Relaxed structures: Fm-3m MgS(100) on Pm-3m CsHgF3(100)

8 cells of MgS(100) on 5 of CsHgF3(100), with [010] along [012]; the film is strained by −1.3% and −1.3% in the plane and +1.0% along its normal. The learned potential PET-MAD placed the film on the substrate, for up to three pairs of terminations. DFT then relaxed up to 6 Å on each side of the interface, with the rest of the substrate held and the rest of the film rigid, and the same atoms of each slab alone.

The interface (25 Cs, 75 F, 25 Hg, 56 Mg and 56 S atoms), relaxed in r2SCAN+rVV10:
237
Lattice="4.5725 9.145 0 -9.145 4.5725 0 0 0 51.84" pbc="T T F"
F -2.294 2.288 6.575
F -6.866 6.86 6.575
F -2.294 6.86 6.575
F 2.279 6.86 6.575
F -2.294 11.433 6.575
Cs -4.578 4.571 6.786
Cs -0.005 4.571 6.786
Cs -4.578 9.143 6.786
Cs -0.005 9.143 6.786
Cs 4.567 9.143 6.786
Hg -2.289 2.289 8.819
Hg -6.861 6.862 8.819
Hg -2.289 6.862 8.819
Hg 2.284 6.862 8.819
Hg -2.289 11.434 8.819
F -0.003 2.275 8.869
F -6.866 4.574 8.871
F -2.294 4.574 8.871
F 2.279 4.573 8.871
F -4.575 6.847 8.869
F -0.003 6.847 8.869
F -2.294 9.146 8.871
F 2.279 9.146 8.871
F -4.575 11.42 8.869
F -0.003 11.42 8.869
F -2.288 2.283 11.11
F -6.861 6.855 11.11
F -2.288 6.855 11.11
F 2.284 6.855 11.11
F -2.288 11.428 11.11
Cs -4.576 4.569 11.159
Cs -0.004 4.569 11.159
Cs -4.576 9.142 11.159
Cs -0.004 9.142 11.159
Cs 4.569 9.142 11.159
F -4.573 2.286 13.397
Hg -2.286 2.286 13.397
F 0 2.286 13.397
F -6.859 4.572 13.397
F -2.286 4.572 13.397
F 2.286 4.572 13.397
Hg -6.859 6.859 13.397
F -4.572 6.859 13.397
Hg -2.286 6.859 13.397
F 0 6.859 13.397
Hg 2.286 6.859 13.397
F -2.286 9.145 13.397
F 2.286 9.145 13.397
F -4.572 11.431 13.397
Hg -2.286 11.431 13.397
Cs 0 0 15.683
F -2.286 2.286 15.683
Cs -4.572 4.572 15.683
Cs 0 4.572 15.683
F -6.859 6.859 15.683
F -2.286 6.859 15.683
F 2.286 6.859 15.683
Cs -4.572 9.145 15.683
Cs 0 9.145 15.683
F -2.286 11.431 15.683
F -4.573 2.286 17.969
Hg -2.286 2.286 17.969
F 0 2.286 17.969
F -6.859 4.572 17.969
F -2.286 4.572 17.969
F 2.286 4.572 17.969
Hg -6.859 6.859 17.969
F -4.572 6.859 17.969
Hg -2.286 6.859 17.969
F 0 6.859 17.969
Hg 2.286 6.859 17.969
F -2.286 9.145 17.969
F 2.286 9.145 17.969
F -4.572 11.431 17.969
Hg -2.286 11.431 17.969
Cs 0 0 20.256
F -2.286 2.286 20.256
Cs -4.572 4.572 20.256
Cs 0 4.572 20.256
F -6.859 6.859 20.256
F -2.286 6.859 20.256
F 2.286 6.859 20.256
Cs -4.572 9.145 20.256
Cs 0 9.145 20.256
F -2.286 11.431 20.256
F -4.573 2.286 22.542
Hg -2.286 2.286 22.542
F 0 2.286 22.542
F -6.859 4.572 22.542
F -2.286 4.572 22.542
F 2.286 4.572 22.542
Hg -6.859 6.859 22.542
F -4.572 6.859 22.542
Hg -2.286 6.859 22.542
F 0 6.859 22.542
Hg 2.286 6.859 22.542
F -2.286 9.145 22.542
F 2.286 9.145 22.542
F -4.572 11.431 22.542
Hg -2.286 11.431 22.542
Cs -4.582 13.684 24.381
Cs 0.081 9.037 24.477
F -2.857 2.114 24.849
F -2.265 7.154 24.775
Cs -4.806 8.878 24.771
F -6.85 6.77 24.915
F -2.12 12.44 24.9
F 2.502 6.844 24.979
Cs -4.168 4.809 25.31
Cs -0.261 5.125 25.374
F -2.307 9.968 25.478
F -0.447 2.304 25.652
Hg -2.358 1.596 26.903
Hg -2.477 12.104 26.934
Hg -7.832 6.755 26.96
Hg 2.804 6.807 27.073
Hg -2.008 8.643 27.092
F 0.511 7.827 27.288
F 4.23 8.918 27.332
F 1.923 4.501 27.391
F -0.284 11.196 27.379
F -1.684 3.721 27.511
F -6.02 5.372 27.462
F -2.783 6.566 27.471
F -4.111 10.121 27.485
Mg 0.604 7.826 29.233
S 1.93 10.096 29.219
Mg 1.861 4.418 29.35
Mg 4.213 9.004 29.283
Mg -0.338 11.277 29.31
S -2.718 12.334 29.312
S 0.729 2.127 29.353
Mg -1.561 3.474 29.383
Mg -5.998 5.544 29.379
Mg -2.773 6.538 29.379
S 2.96 6.765 29.446
Mg -3.958 10.032 29.413
S -1.596 9 29.477
S -3.873 4.343 29.644
S -0.38 5.609 29.589
S -5.019 7.819 29.551
Mg -5 7.814 32.041
S 4.162 8.972 31.994
Mg 0.742 2.131 32.139
S -1.535 3.214 32.081
Mg -3.851 4.394 32.094
S 1.873 4.416 32.105
S -6.188 5.511 32.094
Mg -0.413 5.572 32.057
S -2.707 6.699 32.14
S 0.753 7.896 32.065
S -3.865 10.162 32.067
S -0.434 11.211 32.058
Mg 2.981 6.699 32.183
Mg -1.583 8.947 32.153
Mg 1.88 10.136 32.159
Mg -2.693 12.39 32.162
S 0.723 2.117 34.714
Mg -1.563 3.26 34.714
S -3.849 4.403 34.714
Mg 1.866 4.403 34.714
Mg -6.136 5.546 34.714
S -0.42 5.546 34.714
Mg -2.706 6.689 34.714
S 3.009 6.689 34.714
S -4.993 7.832 34.714
Mg 0.723 7.832 34.714
S -1.563 8.976 34.714
Mg 4.152 8.976 34.714
Mg -3.849 10.119 34.714
S 1.866 10.119 34.714
Mg -0.42 11.262 34.714
S -2.706 12.405 34.714
Mg 0.723 2.117 37.33
S -1.563 3.26 37.33
Mg -3.849 4.403 37.33
S 1.866 4.403 37.33
S -6.136 5.546 37.33
Mg -0.42 5.546 37.33
S -2.706 6.689 37.33
Mg 3.009 6.689 37.33
Mg -4.993 7.832 37.33
S 0.723 7.832 37.33
Mg -1.563 8.976 37.33
S 4.152 8.976 37.33
S -3.849 10.119 37.33
Mg 1.866 10.119 37.33
S -0.42 11.262 37.33
Mg -2.706 12.405 37.33
S 0.723 2.117 39.947
Mg -1.563 3.26 39.947
S -3.849 4.403 39.947
Mg 1.866 4.403 39.947
Mg -6.136 5.546 39.947
S -0.42 5.546 39.947
Mg -2.706 6.689 39.947
S 3.009 6.689 39.947
S -4.993 7.832 39.947
Mg 0.723 7.832 39.947
S -1.563 8.976 39.947
Mg 4.152 8.976 39.947
Mg -3.849 10.119 39.947
S 1.866 10.119 39.947
Mg -0.42 11.262 39.947
S -2.706 12.405 39.947
S -1.563 3.257 42.53
S 1.866 4.4 42.53
S -6.136 5.543 42.53
S -2.707 6.686 42.53
S 0.723 7.829 42.53
S 4.152 8.973 42.53
S -3.85 10.116 42.53
S -0.42 11.259 42.53
Mg 0.723 2.115 42.614
Mg -3.85 4.401 42.614
Mg -0.42 5.544 42.614
Mg 3.009 6.687 42.614
Mg -4.993 7.831 42.614
Mg -1.563 8.974 42.614
Mg 1.866 10.117 42.614
Mg -2.707 12.403 42.614
Mg -1.565 3.258 45.053
Mg 1.865 4.401 45.053
Mg -6.137 5.544 45.053
Mg -2.708 6.687 45.053
Mg 0.721 7.83 45.053
Mg 4.151 8.974 45.053
Mg -3.851 10.117 45.053
Mg -0.422 11.26 45.053
S 0.723 2.113 45.243
S -3.85 4.399 45.243
S -0.421 5.542 45.243
S 3.009 6.685 45.243
S -4.993 7.828 45.243
S -1.564 8.972 45.243
S 1.866 10.115 45.243
S -2.707 12.401 45.243

The strained slab of Fm-3m MgS(100) alone (56 Mg and 56 S atoms), relaxed in r2SCAN+rVV10:
112
Lattice="4.5725 9.145 0 -9.145 4.5725 0 0 0 30.24" pbc="T T F"
S 0.704 2.112 7.197
S -3.868 4.398 7.197
S -0.439 5.541 7.197
S 2.991 6.684 7.197
S -5.011 7.828 7.197
S -1.582 8.971 7.197
S 1.848 10.114 7.197
S -2.725 12.4 7.197
Mg -1.582 3.255 7.39
Mg 1.847 4.398 7.389
Mg -6.155 5.542 7.389
Mg -2.725 6.684 7.389
Mg 0.704 7.828 7.389
Mg 4.134 8.971 7.389
Mg -3.868 10.114 7.389
Mg -0.439 11.257 7.389
Mg 0.705 2.112 9.842
Mg -3.868 4.399 9.841
Mg -0.439 5.542 9.841
Mg 2.991 6.685 9.842
Mg -5.011 7.828 9.841
Mg -1.582 8.971 9.842
Mg 1.848 10.114 9.842
Mg -2.725 12.401 9.842
S -1.582 3.256 9.907
S 1.848 4.399 9.907
S -6.154 5.542 9.907
S -2.725 6.685 9.907
S 0.705 7.828 9.907
S 4.134 8.971 9.907
S -3.868 10.114 9.907
S -0.439 11.258 9.907
S 0.705 2.114 12.504
Mg -1.581 3.257 12.504
S -3.868 4.4 12.504
Mg 1.848 4.4 12.504
Mg -6.154 5.543 12.504
S -0.438 5.543 12.504
Mg -2.724 6.686 12.504
S 2.991 6.686 12.504
S -5.011 7.829 12.504
Mg 0.705 7.829 12.504
S -1.581 8.972 12.504
Mg 4.134 8.972 12.504
Mg -3.868 10.116 12.504
S 1.848 10.116 12.504
Mg -0.438 11.259 12.504
S -2.725 12.402 12.504
Mg 0.705 2.114 15.121
S -1.581 3.257 15.121
Mg -3.868 4.4 15.121
S 1.848 4.4 15.121
S -6.154 5.543 15.121
Mg -0.438 5.543 15.121
S -2.724 6.686 15.121
Mg 2.991 6.686 15.121
Mg -5.011 7.829 15.121
S 0.705 7.829 15.121
Mg -1.581 8.972 15.121
S 4.134 8.972 15.121
S -3.868 10.116 15.121
Mg 1.848 10.116 15.121
S -0.438 11.259 15.121
Mg -2.725 12.402 15.121
S 0.705 2.114 17.737
Mg -1.581 3.257 17.737
S -3.868 4.4 17.737
Mg 1.848 4.4 17.737
Mg -6.154 5.543 17.737
S -0.438 5.543 17.737
Mg -2.724 6.686 17.737
S 2.991 6.686 17.737
S -5.011 7.829 17.737
Mg 0.705 7.829 17.737
S -1.581 8.972 17.737
Mg 4.134 8.972 17.737
Mg -3.868 10.116 17.737
S 1.848 10.116 17.737
Mg -0.438 11.259 17.737
S -2.725 12.402 17.737
S -1.582 3.254 20.32
S 1.848 4.397 20.32
S -6.154 5.54 20.32
S -2.725 6.683 20.32
S 0.705 7.826 20.32
S 4.134 8.969 20.32
S -3.868 10.112 20.32
S -0.438 11.256 20.32
Mg 0.705 2.112 20.404
Mg -3.868 4.398 20.404
Mg -0.439 5.541 20.404
Mg 2.991 6.684 20.404
Mg -5.011 7.827 20.404
Mg -1.582 8.97 20.404
Mg 1.848 10.114 20.404
Mg -2.725 12.4 20.404
Mg -1.583 3.255 22.843
Mg 1.846 4.398 22.843
Mg -6.156 5.541 22.843
Mg -2.726 6.684 22.843
Mg 0.703 7.827 22.843
Mg 4.133 8.97 22.843
Mg -3.869 10.113 22.843
Mg -0.44 11.257 22.843
S 0.704 2.109 23.033
S -3.868 4.396 23.033
S -0.439 5.539 23.033
S 2.99 6.682 23.033
S -5.011 7.825 23.033
S -1.582 8.968 23.033
S 1.847 10.111 23.033
S -2.725 12.398 23.033

The interface (25 Cs, 75 F, 25 Hg, 56 Mg and 56 S atoms), relaxed in r2SCAN+rVV10:
237
Lattice="4.5725 9.145 0 -9.145 4.5725 0 0 0 53.76" pbc="T T F"
Hg -2.29 2.286 7.123
F -0.002 2.28 7.141
F -6.864 4.573 7.135
F -2.292 4.573 7.135
F 2.281 4.573 7.135
Hg -6.863 6.859 7.123
F -4.574 6.853 7.141
Hg -2.29 6.859 7.123
F -0.002 6.853 7.141
Hg 2.282 6.859 7.123
F -2.292 9.145 7.135
F 2.281 9.145 7.135
F -4.574 11.425 7.141
Hg -2.29 11.431 7.123
F -0.002 11.425 7.141
F -2.288 2.28 9.444
Cs -4.576 4.569 9.379
Cs -0.004 4.569 9.379
F -6.861 6.853 9.444
F -2.288 6.853 9.444
F 2.284 6.853 9.444
Cs -4.576 9.142 9.379
Cs -0.004 9.142 9.379
Cs 4.569 9.142 9.379
F -2.288 11.426 9.444
F -4.573 2.286 11.716
Hg -2.286 2.286 11.716
F 0 2.286 11.716
F -6.859 4.572 11.716
F -2.286 4.572 11.716
F 2.286 4.572 11.716
Hg -6.859 6.859 11.716
F -4.572 6.859 11.716
Hg -2.286 6.859 11.716
F 0 6.859 11.716
Hg 2.286 6.859 11.716
F -2.286 9.145 11.716
F 2.286 9.145 11.716
F -4.572 11.431 11.716
Hg -2.286 11.431 11.716
Cs 0 0 14.002
F -2.286 2.286 14.002
Cs -4.572 4.572 14.002
Cs 0 4.572 14.002
F -6.859 6.859 14.002
F -2.286 6.859 14.002
F 2.286 6.859 14.002
Cs -4.572 9.145 14.002
Cs 0 9.145 14.002
F -2.286 11.431 14.002
F -4.573 2.286 16.288
Hg -2.286 2.286 16.288
F 0 2.286 16.288
F -6.859 4.572 16.288
F -2.286 4.572 16.288
F 2.286 4.572 16.288
Hg -6.859 6.859 16.288
F -4.572 6.859 16.288
Hg -2.286 6.859 16.288
F 0 6.859 16.288
Hg 2.286 6.859 16.288
F -2.286 9.145 16.288
F 2.286 9.145 16.288
F -4.572 11.431 16.288
Hg -2.286 11.431 16.288
Cs 0 0 18.575
F -2.286 2.286 18.575
Cs -4.572 4.572 18.575
Cs 0 4.572 18.575
F -6.859 6.859 18.575
F -2.286 6.859 18.575
F 2.286 6.859 18.575
Cs -4.572 9.145 18.575
Cs 0 9.145 18.575
F -2.286 11.431 18.575
F -4.573 2.286 20.861
Hg -2.286 2.286 20.861
F 0 2.286 20.861
F -6.859 4.572 20.861
F -2.286 4.572 20.861
F 2.286 4.572 20.861
Hg -6.859 6.859 20.861
F -4.572 6.859 20.861
Hg -2.286 6.859 20.861
F 0 6.859 20.861
Hg 2.286 6.859 20.861
F -2.286 9.145 20.861
F 2.286 9.145 20.861
F -4.572 11.431 20.861
Hg -2.286 11.431 20.861
Cs -9.118 4.569 23.099
Cs -4.601 4.579 23.081
Cs 0.02 4.552 23.107
F -6.869 6.824 23.13
Cs -4.568 9.138 23.115
Cs -0.024 9.156 23.103
F -2.304 11.463 23.127
F -2.278 2.282 23.155
F 2.385 6.781 23.18
F -2.37 6.926 23.16
F -2.265 4.578 25.188
F -0.011 6.845 25.229
F 2.261 9.156 25.213
Hg -2.29 2.294 25.374
Hg 2.304 6.825 25.371
F -4.689 6.892 25.427
Hg -2.307 6.882 25.383
F -0.095 11.417 25.365
F 0.084 2.304 25.459
F -6.917 4.569 25.499
Hg -6.878 6.812 25.505
F -6.857 9.043 25.521
F -2.296 9.213 25.451
F -4.437 11.432 25.522
Hg -2.26 11.456 25.499
Cs -4.466 4.587 27.421
F -2.288 2.372 27.528
Cs -0.121 4.66 27.514
F 2.312 6.806 27.499
F -2.367 6.912 27.541
Cs 0.061 9.117 27.497
Cs 4.365 9.173 27.501
Cs -4.536 9.133 27.552
F -7.029 6.147 28.401
F -1.618 11.534 28.392
Mg -7.127 6.031 30.315
Mg -1.534 11.638 30.309
S -0.325 2.55 30.741
S -3.8 12.828 30.747
S -4.864 4.81 30.779
S -1.432 5.932 30.797
S 1.933 7.114 30.825
S -6.009 8.316 30.772
S -2.627 9.333 30.76
S 0.815 10.495 30.771
Mg -2.61 3.631 31.008
Mg -3.73 7.068 31.019
Mg 0.849 4.813 31.104
Mg -0.344 8.228 31.099
Mg 3.089 9.406 31.064
Mg -4.902 10.581 31.07
Mg -0.285 2.505 33.437
Mg -4.952 4.787 33.404
Mg -6.036 8.207 33.447
Mg -2.604 9.421 33.443
Mg 0.776 10.555 33.439
Mg -3.69 12.848 33.402
S -2.601 3.662 33.502
S 0.826 4.815 33.548
Mg -1.476 5.939 33.472
S -7.179 5.971 33.471
S -3.744 7.096 33.506
Mg 1.968 7.111 33.476
S -0.332 8.236 33.547
S 3.101 9.394 33.524
S -4.898 10.537 33.528
S -1.473 11.663 33.476
S -0.323 2.528 36.109
Mg -2.609 3.671 36.109
S -4.895 4.814 36.109
Mg 0.82 4.814 36.109
Mg -7.182 5.957 36.109
S -1.466 5.957 36.109
Mg -3.752 7.1 36.109
S 1.963 7.1 36.109
S -6.039 8.243 36.109
Mg -0.323 8.243 36.109
S -2.609 9.386 36.109
Mg 3.107 9.386 36.109
Mg -4.895 10.53 36.109
S 0.82 10.53 36.109
Mg -1.466 11.673 36.109
S -3.752 12.816 36.109
Mg -0.323 2.528 38.725
S -2.609 3.671 38.725
Mg -4.895 4.814 38.725
S 0.82 4.814 38.725
S -7.182 5.957 38.725
Mg -1.466 5.957 38.725
S -3.752 7.1 38.725
Mg 1.963 7.1 38.725
Mg -6.039 8.243 38.725
S -0.323 8.243 38.725
Mg -2.609 9.386 38.725
S 3.107 9.386 38.725
S -4.895 10.53 38.725
Mg 0.82 10.53 38.725
S -1.466 11.673 38.725
Mg -3.752 12.816 38.725
S -0.323 2.528 41.342
Mg -2.609 3.671 41.342
S -4.895 4.814 41.342
Mg 0.82 4.814 41.342
Mg -7.182 5.957 41.342
S -1.466 5.957 41.342
Mg -3.752 7.1 41.342
S 1.963 7.1 41.342
S -6.039 8.243 41.342
Mg -0.323 8.243 41.342
S -2.609 9.386 41.342
Mg 3.107 9.386 41.342
Mg -4.895 10.53 41.342
S 0.82 10.53 41.342
Mg -1.466 11.673 41.342
S -3.752 12.816 41.342
S -2.609 3.668 43.925
S 0.82 4.811 43.925
S -7.182 5.954 43.925
S -3.753 7.097 43.925
S -0.323 8.24 43.925
S 3.106 9.383 43.925
S -4.896 10.526 43.925
S -1.466 11.669 43.925
Mg -0.323 2.526 44.009
Mg -4.896 4.812 44.009
Mg -1.466 5.955 44.009
Mg 1.963 7.098 44.009
Mg -6.039 8.241 44.009
Mg -2.61 9.384 44.009
Mg 0.82 10.527 44.009
Mg -3.753 12.814 44.009
Mg -2.611 3.669 46.447
Mg 0.818 4.812 46.447
Mg -7.183 5.955 46.447
Mg -3.754 7.098 46.447
Mg -0.325 8.241 46.447
Mg 3.105 9.384 46.447
Mg -4.897 10.527 46.447
Mg -1.468 11.67 46.447
S -0.323 2.523 46.638
S -4.896 4.81 46.638
S -1.467 5.953 46.638
S 1.963 7.096 46.638
S -6.039 8.239 46.638
S -2.61 9.382 46.638
S 0.82 10.525 46.638
S -3.753 12.812 46.638
